Relaxed point defects in LuSc2NaIn2Se6 (Cmcm)

Each is one defect in a periodic cell, named by the atoms that it adds and removes. Nearby atoms may have rearranged, and its site needn't be the most stable one. Unless it was free, the lattice is the bulk crystal's, which may come from another functional.

Lu in place of one Se atom (In12Lu7Na6Sc12Se35, charge -2, atomic moments summing to 0.6 μB), loosely relaxed in r2SCAN+rVV10:
72
Lattice="-11.7864 0 0 -5.8932 10.2461 0 0 0 -14.9215" pbc="T T T"
Lu -11.811 0.095 -14.911
Lu -6.05 3.487 -14.87
Se -9.857 5.639 -13.553
Se -7.984 9.156 -13.462
Se -15.517 9.325 -13.544
Se -11.953 9.505 -13.472
Se -4.043 2.319 -13.398
Se -11.76 2.453 -13.421
Se -13.81 5.754 -13.384
Se -5.882 5.922 -13.429
Lu -7.851 1.361 -12.422
In -7.778 4.665 -11.601
In -1.5 0.907 -11.196
Na -11.832 4.515 -11.161
In -9.489 7.337 -11.244
Na -4.488 0.314 -11.092
In -10.435 0.596 -11.108
In -3.941 4.431 -11.111
Na -6.102 7.867 -11.12
In -13.23 7.97 -11.148
Se -7.896 2.2 -9.047
Se -13.78 5.65 -8.955
Se -5.922 5.748 -9.006
Se -15.63 9.031 -8.969
Se -3.897 2.254 -8.911
Se -11.807 2.403 -8.942
Se -9.863 5.624 -8.902
Se -7.973 9.074 -8.936
Se -11.753 9.192 -8.873
Sc -9.8 3.397 -7.461
Lu -5.948 3.404 -7.506
Sc -7.901 6.816 -7.459
Sc -3.94 6.821 -7.467
Lu -5.901 10.229 -7.52
Sc -7.858 0.012 -7.442
Sc -3.929 0.038 -7.354
Sc -1.999 3.427 -7.404
Lu -11.814 6.828 -7.384
Se -9.81 1.166 -5.931
Se -1.957 1.17 -5.872
Se -11.792 4.47 -5.855
Se -7.901 4.602 -5.909
Se -3.96 4.607 -5.927
Se -5.925 7.892 -5.931
Se -13.813 8.005 -5.864
Se -9.796 8.014 -5.85
Se -5.919 1.111 -5.85
Na -11.867 2.33 -3.76
In -7.885 2.378 -3.798
Na -11.796 9.138 -3.782
In -15.855 9.155 -3.815
In -3.942 2.403 -3.725
In -13.789 5.664 -3.742
In -9.91 5.742 -3.719
Na -5.902 5.725 -3.73
In -7.8 9.171 -3.72
Se -9.958 1.282 -1.751
Se -5.861 1.242 -1.696
Se -13.78 8.004 -1.696
Se -2.011 1.282 -1.568
Se -7.905 4.691 -1.6
Se -9.856 8.118 -1.57
Se -11.846 4.564 -1.549
Se -3.999 4.651 -1.506
Se -5.897 7.977 -1.543
Sc -7.924 0.127 -0.436
Sc -3.961 0.149 -0.074
Sc -9.796 3.432 -0.108
Sc -7.901 6.926 -0.052
Sc -2.03 3.508 0
Sc -15.689 6.932 -0.013
Lu -11.853 6.944 -0.014

Lu in place of one Na atom (In12Lu7Na5Sc12Se36, charge +2), loosely relaxed in r2SCAN+rVV10:
72
Lattice="-11.7864 0 0 -5.8932 10.2461 0 0 0 -14.9215" pbc="T T T"
Sc -9.789 3.415 -14.886
Sc -1.993 3.406 -14.892
Lu -11.782 6.829 -14.896
Sc -7.847 6.842 -14.896
Sc -15.718 6.854 -14.904
Lu -17.672 10.244 -14.86
Se -7.864 2.218 -13.392
Se -3.918 2.222 -13.391
Se -5.888 5.759 -13.374
Se -15.668 9.054 -13.35
Se -7.898 9.054 -13.357
Se -11.783 9.204 -13.402
Se -11.784 2.41 -13.202
Se -13.705 5.599 -13.203
Se -9.879 5.591 -13.188
In -9.728 1.057 -11.192
In -2.036 1.059 -11.189
Na -5.885 1.155 -11.188
In -7.677 4.463 -11.189
In -4.068 4.463 -11.187
Lu -11.795 4.573 -11.187
Na -5.877 7.961 -11.188
In -13.655 8.076 -11.188
In -9.881 8.082 -11.19
Se -11.777 2.415 -9.183
Se -13.704 5.612 -9.176
Se -9.868 5.607 -9.188
Se -7.868 2.224 -8.988
Se -3.915 2.227 -8.99
Se -5.882 5.76 -9.009
Se -15.665 9.06 -9.028
Se -7.901 9.062 -9.019
Se -11.776 9.206 -8.977
Sc -9.798 3.412 -7.496
Sc -1.988 3.404 -7.496
Lu -11.783 6.834 -7.486
Sc -7.848 6.837 -7.491
Sc -15.723 6.851 -7.474
Lu -5.886 10.234 -7.515
Sc -3.919 0.009 -7.433
Lu -5.892 3.407 -7.432
Sc -13.759 10.237 -7.443
Se -9.819 1.187 -5.961
Se -1.947 1.186 -5.957
Se -11.785 4.465 -5.991
Se -7.915 4.615 -5.962
Se -3.86 4.616 -5.964
Se -5.894 7.912 -5.958
Se -9.773 7.967 -5.952
Se -5.897 1.063 -5.863
Se -13.784 7.969 -5.945
Na -11.777 2.287 -3.732
In -7.868 2.304 -3.732
In -3.941 2.294 -3.734
In -13.682 5.677 -3.732
In -9.904 5.674 -3.735
Na -5.896 5.701 -3.733
In -15.764 9.124 -3.737
Na -11.786 9.078 -3.73
In -7.829 9.124 -3.728
Se -5.89 1.062 -1.595
Se -9.824 1.192 -1.502
Se -1.944 1.19 -1.506
Se -11.779 4.465 -1.473
Se -7.913 4.622 -1.503
Se -3.864 4.624 -1.502
Se -5.89 7.914 -1.5
Se -13.78 7.971 -1.515
Se -9.779 7.973 -1.509
Sc -3.914 0.008 -0.023
Lu -5.891 3.408 -0.03
Sc -13.766 10.238 -0.021

Lu in place of one Na atom (In12Lu7Na5Sc12Se36, charge +1, atomic moments summing to 0.5 μB), relaxed in r2SCAN+rVV10:
72
Lattice="-11.7864 0 0 -5.8932 10.2461 0 0 0 -14.9215" pbc="T T T"
Lu -11.79 0.012 -14.852
Sc -9.803 3.404 -14.903
Sc -1.979 3.398 -14.905
Sc -15.707 6.849 -14.895
Lu -11.784 6.832 -14.912
Sc -7.85 6.839 -14.905
Se -7.869 2.212 -13.4
Se -3.912 2.216 -13.394
Se -5.891 5.755 -13.371
Se -15.671 9.072 -13.366
Se -7.903 9.055 -13.371
Se -11.791 9.21 -13.432
Se -13.721 5.588 -13.268
Se -9.847 5.591 -13.253
Se -11.79 2.437 -13.24
In -2.006 1.028 -11.191
In -9.767 1.071 -11.193
Na -5.9 1.113 -11.19
In -7.7 4.456 -11.191
In -4.056 4.47 -11.189
Lu -11.738 4.758 -11.189
In -13.469 7.906 -11.19
In -10.074 7.968 -11.192
Na -5.868 7.983 -11.191
Se -11.779 2.446 -9.145
Se -13.716 5.603 -9.112
Se -9.845 5.604 -9.127
Se -7.872 2.223 -8.981
Se -3.909 2.223 -8.99
Se -5.881 5.764 -9.011
Se -15.665 9.08 -9.016
Se -7.907 9.067 -9.008
Se -11.782 9.22 -8.952
Lu -11.788 0.013 -7.529
Sc -9.804 3.408 -7.476
Sc -1.974 3.401 -7.486
Lu -11.78 6.84 -7.465
Sc -7.849 6.841 -7.483
Sc -15.705 6.854 -7.481
Sc -3.905 0.009 -7.426
Lu -5.887 3.409 -7.437
Sc -13.776 10.242 -7.431
Se -11.784 4.471 -5.958
Se -5.889 7.918 -5.958
Se -5.894 1.063 -5.867
Se -9.823 1.187 -5.932
Se -1.955 1.187 -5.928
Se -7.903 4.615 -5.94
Se -3.872 4.617 -5.944
Se -13.78 7.978 -5.924
Se -9.774 7.974 -5.93
Na -11.8 2.281 -3.731
In -7.854 2.305 -3.731
In -3.957 2.302 -3.73
In -13.698 5.683 -3.731
In -9.892 5.679 -3.734
Na -5.881 5.703 -3.73
In -15.771 9.123 -3.734
Na -11.781 9.085 -3.73
In -7.821 9.126 -3.728
Se -5.889 1.06 -1.59
Se -9.828 1.186 -1.527
Se -1.955 1.181 -1.531
Se -11.779 4.472 -1.504
Se -7.904 4.611 -1.519
Se -3.876 4.62 -1.519
Se -5.886 7.916 -1.503
Se -13.782 7.973 -1.534
Se -9.781 7.975 -1.528
Sc -3.904 0.003 -0.028
Lu -5.888 3.403 -0.027
Sc -13.784 10.235 -0.033

Sc in place of one Se atom (In12Lu6Na6Sc13Se35, charge +1, atomic moments summing to 1.3 μB), relaxed in r2SCAN+rVV10:
72
Lattice="-11.7864 0 0 -5.8932 10.2461 0 0 0 -14.9215" pbc="T T T"
Sc -3.871 0.032 -14.912
Sc -1.992 3.437 -14.89
Se -3.952 2.25 -13.369
Se -11.721 2.397 -13.396
Se -13.768 5.669 -13.363
Se -9.763 5.783 -13.373
Se -15.616 9.042 -13.43
Se -11.773 9.234 -13.379
Sc -9.17 1.433 -13.292
Se -5.959 5.745 -13.336
Se -7.863 9.094 -13.347
In -7.936 3.87 -12.273
In -1.906 1.175 -11.251
Na -11.647 4.568 -11.19
In -13.661 7.976 -11.201
Na -5.77 1.165 -11.081
In -4.011 4.562 -11.13
In -9.846 7.949 -11.082
Na -5.986 7.876 -11.146
In -9.735 1.256 -10.488
Se -3.874 2.26 -8.984
Se -11.735 2.361 -9
Se -13.754 5.672 -9.01
Se -9.76 5.667 -9.008
Se -5.879 5.768 -8.999
Se -15.668 9.099 -8.983
Se -7.87 9.099 -9
Se -11.783 9.223 -8.961
Se -7.817 2.247 -8.853
Sc -1.989 3.457 -7.454
Sc -15.695 6.816 -7.471
Lu -11.758 6.847 -7.465
Sc -7.856 6.834 -7.486
Sc -3.896 0.029 -7.434
Sc -9.763 3.496 -7.408
Lu -5.845 3.458 -7.421
Sc -13.721 10.241 -7.351
Lu -5.893 10.235 -7.413
Se -9.796 1.219 -5.895
Se -1.971 1.217 -5.915
Se -11.782 4.494 -5.918
Se -7.851 4.631 -5.868
Se -3.872 4.617 -5.924
Se -5.86 7.895 -5.892
Se -13.777 7.992 -5.866
Se -9.76 8.031 -5.918
Se -5.864 1.095 -5.849
Na -11.822 2.309 -3.779
In -7.832 2.307 -3.751
In -13.763 5.638 -3.788
In -9.867 5.772 -3.78
Na -11.741 9.083 -3.778
In -15.781 9.195 -3.799
In -3.924 2.325 -3.692
Na -5.844 5.72 -3.727
In -7.815 9.142 -3.709
Se -13.77 7.823 -1.69
Se -5.812 1.085 -1.611
Se -11.896 4.56 -1.611
Se -7.821 4.722 -1.643
Se -5.852 7.919 -1.551
Se -1.947 1.218 -1.546
Se -3.949 4.556 -1.501
Se -9.781 8.058 -1.545
Se -9.635 1.278 -1.245
Sc -13.572 9.982 -0.265
Sc -9.852 3.74 -0.224
Lu -5.965 3.388 -0.021
Sc -3.915 6.796 -0.001
Lu -11.793 6.852 -0.013
Sc -7.849 6.9 -0.032
Lu -5.921 10.231 -0.01

Sc in place of one Se atom (In12Lu6Na6Sc13Se35, charge +3, atomic moments summing to 1.1 μB), loosely relaxed in r2SCAN+rVV10:
72
Lattice="-11.7864 0 0 -5.8932 10.2461 0 0 0 -14.9215" pbc="T T T"
Sc -3.873 0.025 -14.909
Sc -2.033 3.444 -14.897
Lu -11.804 6.864 -14.913
Se -3.967 2.254 -13.359
Se -11.72 2.425 -13.367
Se -13.782 5.663 -13.361
Se -15.619 9.066 -13.397
Se -7.865 9.085 -13.35
Se -11.773 9.234 -13.367
Sc -9.323 1.399 -13.264
Se -9.779 5.714 -13.346
Se -5.954 5.726 -13.344
In -7.862 3.999 -12.158
In -1.914 1.157 -11.18
In -13.643 7.958 -11.154
Na -11.76 4.619 -11.116
In -3.958 4.556 -11.089
Na -6.004 7.885 -11.129
In -9.841 7.96 -11.055
Na -5.708 1.113 -11.036
In -9.755 1.16 -10.428
Se -3.86 2.26 -8.979
Se -11.736 2.359 -9.012
Se -13.756 5.673 -9
Se -9.747 5.663 -9.04
Se -5.873 5.762 -9.015
Se -15.675 9.087 -8.999
Se -7.871 9.099 -9.003
Se -11.775 9.218 -8.968
Se -7.798 2.269 -8.923
Sc -15.696 6.807 -7.463
Lu -11.745 6.849 -7.474
Sc -7.846 6.832 -7.493
Sc -7.817 0.011 -7.378
Sc -3.89 0.027 -7.432
Sc -13.765 3.448 -7.446
Sc -9.755 3.495 -7.434
Lu -5.833 3.461 -7.422
Lu -5.904 10.24 -7.413
Se -5.866 1.098 -5.857
Se -9.782 1.221 -5.935
Se -1.967 1.212 -5.903
Se -11.763 4.495 -5.928
Se -7.848 4.623 -5.881
Se -3.862 4.616 -5.912
Se -5.856 7.9 -5.896
Se -13.773 8.012 -5.887
Se -9.751 8.024 -5.923
In -13.73 5.688 -3.872
In -15.773 9.208 -3.853
Na -11.808 2.3 -3.799
In -7.845 2.293 -3.797
In -3.917 2.308 -3.763
In -9.854 5.77 -3.829
Na -11.728 9.085 -3.784
Na -5.884 5.72 -3.749
In -7.821 9.132 -3.746
Se -13.791 7.843 -1.661
Se -5.819 1.101 -1.592
Se -11.931 4.572 -1.626
Se -7.844 4.671 -1.575
Se -1.949 1.23 -1.538
Se -3.905 4.594 -1.545
Se -5.854 7.892 -1.546
Se -9.793 8.042 -1.529
Se -9.609 1.285 -1.168
Sc -9.945 3.755 -0.271
Sc -13.526 9.986 -0.254
Lu -5.853 3.434 -0.087
Lu -5.959 10.189 -0.056
Sc -15.688 6.802 -0.003
Sc -7.866 6.898 -0.024

Sc in place of one Se atom (In12Lu6Na6Sc13Se35, charge +5), loosely relaxed in r2SCAN+rVV10:
72
Lattice="-11.7864 0 0 -5.8932 10.2461 0 0 0 -14.9215" pbc="T T T"
Sc -2.078 3.406 -14.856
Lu -11.758 6.746 -14.909
Lu -0.039 0.033 -14.787
Sc -15.637 6.919 -14.802
Se -9.598 5.132 -13.816
Se -4.059 2.194 -13.383
Se -7.898 9.015 -13.362
Se -11.739 9.154 -13.38
Sc -9.692 2.47 -13.255
Se -13.719 5.655 -13.301
Se -5.838 5.781 -13.331
Se -15.519 9.364 -13.29
Se -12.152 2.292 -13.048
In -3.925 4.456 -11.214
In -13.638 7.948 -11.19
Na -5.922 7.958 -11.18
In -2.149 0.994 -11.109
In -9.852 7.852 -11.076
Na -5.685 1.012 -11.025
In -7.735 4.323 -10.975
Na -11.927 4.585 -11.047
In -9.774 1.164 -10.599
Se -9.756 5.55 -9.067
Se -5.963 5.677 -9.092
Se -15.718 9.121 -9.104
Se -11.806 2.283 -9.042
Se -13.801 5.622 -9.018
Se -11.751 9.146 -8.952
Se -7.816 2.188 -8.913
Se -3.921 2.178 -8.909
Se -7.967 9.001 -8.95
Sc -9.825 3.379 -7.454
Sc -2.021 3.38 -7.46
Lu -11.795 6.784 -7.495
Sc -7.86 6.779 -7.466
Sc -3.917 6.792 -7.533
Lu -5.845 3.394 -7.381
Sc -13.742 10.186 -7.403
Sc -9.826 10.224 -7.352
Lu -5.955 10.208 -7.442
Se -9.818 1.154 -5.958
Se -3.862 4.614 -5.956
Se -5.854 7.871 -5.953
Se -13.819 7.964 -5.962
Se -2.013 1.152 -5.876
Se -11.797 4.449 -5.932
Se -7.881 4.546 -5.902
Se -5.95 1.058 -5.785
Se -9.798 7.865 -5.83
In -9.839 5.615 -4.127
Na -5.539 5.858 -3.903
In -15.711 9.21 -3.872
Na -11.938 2.249 -3.837
In -7.91 2.297 -3.847
In -13.748 5.74 -3.811
In -3.937 2.333 -3.697
Na -11.729 9.085 -3.677
In -7.761 9.073 -3.633
Se -7.279 4.945 -1.933
Se -12.132 4.496 -1.692
Se -13.723 7.927 -1.57
Se -5.902 1.134 -1.53
Se -1.939 1.184 -1.5
Se -3.791 4.721 -1.488
Se -9.741 7.879 -1.535
Se -5.696 8.08 -1.47
Sc -9.634 4.205 -1.415
Se -9.533 1.632 -0.827
Lu -5.735 3.575 -0.127
Sc -7.662 6.897 -0.067
Sc -13.568 10.004 -0.113
Sc -9.791 10.204 -0.034

Sc in place of one Se atom (In12Lu6Na6Sc13Se35, charge -1, atomic moments summing to 1.4 μB), loosely relaxed in r2SCAN+rVV10:
72
Lattice="-11.7864 0 0 -5.8932 10.2461 0 0 0 -14.9215" pbc="T T T"
Sc -7.833 6.863 -14.92
Lu -11.801 0.101 -14.707
Sc -11.851 3.878 -13.466
Se -13.818 5.649 -13.498
Se -9.772 5.596 -13.497
Se -7.786 2.165 -13.435
Se -3.965 2.19 -13.432
Se -5.886 5.76 -13.38
Se -11.789 9.126 -13.366
Se -7.969 9.034 -13.347
Se -15.621 9.076 -13.321
In -10.312 1.806 -12.027
In -1.423 1.765 -11.731
In -3.696 4.38 -11.155
Na -5.895 8.222 -11.182
Na -5.883 1.094 -11.129
In -8.017 4.377 -11.146
In -13.752 7.903 -11.134
In -9.819 7.909 -11.134
Na -11.762 4.542 -10.423
Se -7.904 2.155 -8.98
Se -3.887 2.158 -8.972
Se -5.885 5.704 -8.987
Se -15.675 9.005 -8.99
Se -7.902 8.999 -8.974
Se -11.781 9.087 -8.977
Se -13.798 5.605 -8.864
Se -9.759 5.608 -8.865
Se -11.783 2.249 -8.827
Lu -5.894 3.352 -7.48
Sc -13.776 10.174 -7.462
Sc -9.793 10.186 -7.454
Lu -5.889 10.156 -7.454
Sc -9.791 3.305 -7.398
Sc -1.983 3.296 -7.4
Lu -11.783 6.781 -7.358
Sc -7.826 6.776 -7.428
Sc -3.943 6.792 -7.43
Se -5.898 0.993 -5.91
Se -9.779 1.069 -5.868
Se -2 1.071 -5.856
Se -11.785 4.39 -5.854
Se -7.867 4.528 -5.859
Se -3.91 4.533 -5.862
Se -5.888 7.832 -5.86
Se -13.781 7.963 -5.847
Se -9.781 7.958 -5.842
In -7.804 2.223 -3.779
In -4.02 2.213 -3.796
In -9.913 5.65 -3.791
In -13.677 5.658 -3.802
Na -5.9 5.658 -3.834
Na -11.78 2.172 -3.712
In -15.77 9.073 -3.683
Na -11.786 9.077 -3.718
In -7.809 9.071 -3.689
Se -7.765 4.684 -1.679
Se -4.034 4.718 -1.69
Se -5.895 1.039 -1.567
Se -9.807 1.074 -1.552
Se -13.772 7.986 -1.591
Se -9.787 8.007 -1.598
Se -1.973 1.077 -1.547
Se -5.894 8.054 -1.437
Se -11.79 4.301 -1.326
Sc -2.326 3.356 -0.272
Sc -9.491 3.343 -0.243
Lu -11.766 6.883 -0.063
Lu -5.891 3.446 -0.033
Sc -3.967 6.895 -0.011
Sc -13.739 10.181 -0.03
Sc -9.83 10.206 -0.013

Sc in place of one Se atom (In12Lu6Na6Sc13Se35, charge -3), loosely relaxed in r2SCAN+rVV10:
72
Lattice="-11.7864 0 0 -5.8932 10.2461 0 0 0 -14.9215" pbc="T T T"
Sc -7.811 6.908 -14.906
Sc -3.977 6.897 -14.914
Lu -11.825 0.267 -14.667
Se -13.809 5.641 -13.557
Se -9.763 5.597 -13.534
Se -7.725 2.168 -13.423
Se -4.036 2.181 -13.428
Sc -11.826 3.884 -13.448
Se -11.799 9.131 -13.358
Se -5.899 5.793 -13.343
Se -15.645 9.124 -13.287
Se -7.988 9.128 -13.318
In -10.266 1.847 -12.194
In -1.504 1.79 -12.017
In -8.171 4.292 -11.174
In -3.506 4.273 -11.192
In -13.767 7.856 -11.209
In -9.806 7.89 -11.175
Na -5.902 8.135 -11.187
Na -5.854 1.11 -11.116
Na -11.763 4.468 -10.412
Se -7.89 2.132 -8.964
Se -3.883 2.136 -8.953
Se -5.877 5.686 -8.975
Se -15.67 8.995 -8.987
Se -7.894 8.996 -8.976
Se -11.774 9.071 -8.966
Se -9.773 5.599 -8.855
Se -11.777 2.205 -8.833
Se -13.776 5.582 -8.84
Lu -5.883 3.343 -7.465
Sc -9.803 3.284 -7.4
Sc -1.963 3.26 -7.39
Sc -7.82 6.768 -7.44
Sc -3.935 6.776 -7.433
Lu -5.884 10.138 -7.436
Sc -13.767 10.157 -7.446
Sc -9.787 10.17 -7.433
Lu -11.776 6.765 -7.34
Se -5.9 0.981 -5.891
Se -9.776 1.059 -5.853
Se -7.876 4.52 -5.868
Se -3.894 4.525 -5.867
Se -5.881 7.815 -5.863
Se -1.99 1.045 -5.827
Se -11.78 4.369 -5.837
Se -13.773 7.948 -5.839
Se -9.774 7.94 -5.834
Na -5.898 5.643 -3.875
Na -11.785 2.178 -3.685
In -4.029 2.233 -3.733
In -7.806 2.255 -3.744
In -9.921 5.628 -3.713
In -13.67 5.656 -3.723
Na -11.778 9.086 -3.71
In -7.804 9.028 -3.635
In -15.777 9.05 -3.634
Se -4.06 4.732 -1.73
Se -7.742 4.76 -1.713
Se -9.805 1.092 -1.563
Se -5.923 1.052 -1.578
Se -2.02 1.089 -1.591
Se -13.771 8.005 -1.6
Se -9.811 8.026 -1.599
Se -5.879 8.143 -1.393
Se -11.803 4.283 -1.281
Sc -9.442 3.371 -0.269
Sc -2.36 3.378 -0.266
Lu -11.77 6.91 -0.067
Lu -5.899 3.527 -0.031
Sc -13.761 10.202 -0.022
Sc -9.844 10.234 -0.039

Sc in place of one Se atom (In12Lu6Na6Sc13Se35, charge +2, atomic moments summing to 0.8 μB), loosely relaxed in r2SCAN+rVV10:
72
Lattice="-11.7864 0 0 -5.8932 10.2461 0 0 0 -14.9215" pbc="T T T"
Sc -3.874 0.025 -14.905
Sc -2.039 3.447 -14.895
Lu -11.8 6.847 -14.912
Sc -3.915 6.798 -14.92
Se -3.984 2.259 -13.363
Se -11.699 2.428 -13.375
Se -13.783 5.657 -13.35
Se -9.767 5.701 -13.386
Se -5.955 5.735 -13.364
Se -15.612 9.073 -13.419
Se -7.856 9.086 -13.351
Se -11.773 9.23 -13.371
Sc -9.252 1.453 -13.295
In -7.88 3.988 -12.191
In -1.912 1.174 -11.203
In -13.658 7.968 -11.169
Na -11.704 4.603 -11.125
In -3.995 4.562 -11.103
In -9.838 7.927 -11.084
Na -6.014 7.856 -11.133
Na -5.732 1.13 -11.045
In -9.737 1.2 -10.464
Se -11.716 2.348 -9.01
Se -3.869 2.265 -8.979
Se -13.756 5.67 -8.997
Se -9.746 5.661 -9.01
Se -5.874 5.762 -8.997
Se -15.671 9.112 -8.995
Se -7.87 9.098 -9.006
Se -11.771 9.213 -8.965
Se -7.821 2.247 -8.888
Sc -13.755 3.44 -7.452
Sc -15.699 6.826 -7.468
Lu -11.747 6.844 -7.463
Sc -7.845 6.833 -7.484
Sc -7.815 0.005 -7.359
Sc -3.888 0.03 -7.435
Sc -9.755 3.496 -7.411
Lu -5.855 3.457 -7.425
Lu -5.899 10.236 -7.409
Se -9.792 1.214 -5.913
Se -1.969 1.207 -5.905
Se -11.776 4.492 -5.915
Se -7.85 4.63 -5.864
Se -3.86 4.616 -5.923
Se -5.861 7.905 -5.886
Se -13.77 7.999 -5.87
Se -9.75 8.033 -5.921
Se -5.852 1.095 -5.849
Na -11.822 2.303 -3.793
In -7.835 2.29 -3.782
In -13.736 5.667 -3.812
Na -5.849 5.729 -3.753
In -9.872 5.783 -3.817
Na -11.735 9.085 -3.783
In -15.776 9.197 -3.82
In -3.911 2.307 -3.726
In -7.821 9.137 -3.733
Se -7.818 4.722 -1.666
Se -13.784 7.849 -1.656
Se -5.81 1.082 -1.613
Se -11.91 4.55 -1.607
Se -1.949 1.229 -1.528
Se -3.945 4.563 -1.512
Se -5.85 7.918 -1.543
Se -9.798 8.05 -1.531
Se -9.642 1.267 -1.24
Sc -9.855 3.73 -0.307
Sc -13.555 10.017 -0.249
Lu -5.963 3.392 -0.061
Sc -7.861 6.894 -0.036
Lu -5.94 10.221 -0.036

Sc in place of one Se atom (In12Lu6Na6Sc13Se35, charge +4, atomic moments summing to 0.4 μB), loosely relaxed in r2SCAN+rVV10:
72
Lattice="-11.7864 0 0 -5.8932 10.2461 0 0 0 -14.9215" pbc="T T T"
Lu -0.035 0.05 -14.795
Sc -2.059 3.389 -14.837
Sc -15.64 6.909 -14.813
Se -9.613 5.137 -13.831
Se -4.003 2.177 -13.369
Se -7.882 9 -13.367
Se -11.705 9.134 -13.368
Sc -9.526 2.431 -13.344
Se -13.727 5.652 -13.297
Se -5.845 5.79 -13.306
Se -15.555 9.326 -13.294
Se -12.054 2.293 -13.083
In -2.106 1.013 -11.154
In -3.924 4.458 -11.197
In -13.64 7.952 -11.196
Na -5.921 7.961 -11.169
Na -5.799 1.054 -11.117
In -7.724 4.335 -11.083
Na -11.91 4.563 -11.062
In -9.836 7.864 -11.079
In -9.761 1.168 -10.659
Se -5.954 5.685 -9.08
Se -15.716 9.138 -9.103
Se -11.787 2.286 -9.037
Se -13.794 5.619 -9.018
Se -9.771 5.564 -9.041
Se -11.748 9.157 -8.966
Se -7.843 2.204 -8.92
Se -3.917 2.173 -8.925
Se -7.958 9.008 -8.946
Sc -2.006 3.375 -7.461
Lu -11.795 6.791 -7.485
Sc -7.864 6.78 -7.467
Sc -3.917 6.802 -7.54
Sc -9.828 3.389 -7.439
Lu -5.858 3.387 -7.403
Sc -13.74 10.199 -7.411
Sc -9.822 10.224 -7.359
Lu -5.945 10.213 -7.437
Se -3.871 4.614 -5.968
Se -13.821 7.976 -5.961
Se -9.812 1.153 -5.943
Se -2.011 1.153 -5.877
Se -11.805 4.465 -5.908
Se -7.876 4.552 -5.897
Se -5.852 7.866 -5.945
Se -5.933 1.053 -5.803
Se -9.798 7.871 -5.823
In -9.828 5.611 -4.107
Na -5.565 5.828 -3.882
In -15.709 9.19 -3.855
Na -11.929 2.253 -3.834
In -7.869 2.29 -3.824
In -13.809 5.773 -3.756
In -3.937 2.347 -3.658
Na -11.742 9.086 -3.675
In -7.759 9.075 -3.642
Se -7.29 4.897 -1.895
Se -12.145 4.518 -1.71
Se -5.864 1.108 -1.54
Se -1.94 1.185 -1.516
Se -9.74 7.873 -1.542
Se -13.729 8.018 -1.519
Se -5.713 8.065 -1.467
Sc -9.66 4.193 -1.4
Se -3.851 4.652 -1.416
Se -9.621 1.593 -0.966
Sc -7.668 6.88 -0.067
Lu -5.851 3.475 -0.007
Lu -11.787 6.765 -0.001
Sc -13.571 10.135 -0.015
Sc -9.765 10.195 -0.03

Sc in place of one Se atom (In12Lu6Na6Sc13Se35, charge -2, atomic moments summing to 2 μB), loosely relaxed in r2SCAN+rVV10:
72
Lattice="-11.7864 0 0 -5.8932 10.2461 0 0 0 -14.9215" pbc="T T T"
Sc -7.825 6.871 -14.919
Lu -11.811 0.145 -14.692
Se -3.986 2.203 -13.455
Sc -11.865 3.872 -13.502
Se -9.785 5.61 -13.478
Se -13.834 5.665 -13.525
Se -7.747 2.155 -13.425
Se -5.902 5.769 -13.366
Se -11.792 9.133 -13.369
Se -7.974 9.043 -13.33
Se -15.631 9.109 -13.294
In -10.304 1.824 -12.156
In -1.423 1.791 -11.723
In -8.052 4.322 -11.161
In -3.564 4.308 -11.193
In -13.748 7.884 -11.156
In -9.824 7.898 -11.175
Na -5.894 8.144 -11.179
Na -5.854 1.099 -11.128
Na -11.733 4.532 -10.436
Se -7.896 2.142 -8.965
Se -5.883 5.69 -8.979
Se -15.673 8.999 -8.991
Se -7.9 8.995 -8.974
Se -11.779 9.082 -8.962
Se -3.895 2.152 -8.949
Se -13.782 5.597 -8.856
Se -9.759 5.603 -8.86
Se -11.784 2.24 -8.832
Lu -5.898 3.348 -7.463
Lu -5.887 10.15 -7.457
Sc -9.788 3.297 -7.397
Sc -1.977 3.288 -7.395
Sc -7.822 6.768 -7.433
Sc -3.939 6.784 -7.434
Sc -13.773 10.164 -7.449
Sc -9.792 10.177 -7.441
Lu -11.777 6.769 -7.345
Se -5.895 0.989 -5.893
Se -9.785 1.062 -5.864
Se -7.873 4.525 -5.857
Se -3.905 4.531 -5.866
Se -5.888 7.826 -5.869
Se -1.991 1.064 -5.849
Se -11.779 4.375 -5.85
Se -13.778 7.953 -5.842
Se -9.774 7.953 -5.837
In -4.001 2.236 -3.776
Na -5.915 5.667 -3.839
Na -11.792 2.182 -3.691
In -7.823 2.236 -3.75
In -13.668 5.637 -3.738
In -9.932 5.639 -3.732
In -15.78 9.064 -3.67
Na -11.785 9.077 -3.72
In -7.799 9.07 -3.676
Se -7.777 4.708 -1.698
Se -4.06 4.753 -1.724
Se -5.887 1.049 -1.582
Se -9.816 1.068 -1.562
Se -13.78 8.011 -1.61
Se -9.792 8.017 -1.595
Se -1.983 1.087 -1.546
Se -11.788 4.338 -1.354
Se -5.903 8.085 -1.426
Sc -2.346 3.377 -0.28
Sc -9.487 3.331 -0.225
Lu -11.782 6.882 -0.073
Lu -5.903 3.476 -0.044
Sc -3.985 6.906 -0.005
Sc -13.743 10.198 -0.044
Sc -9.832 10.213 -0.012
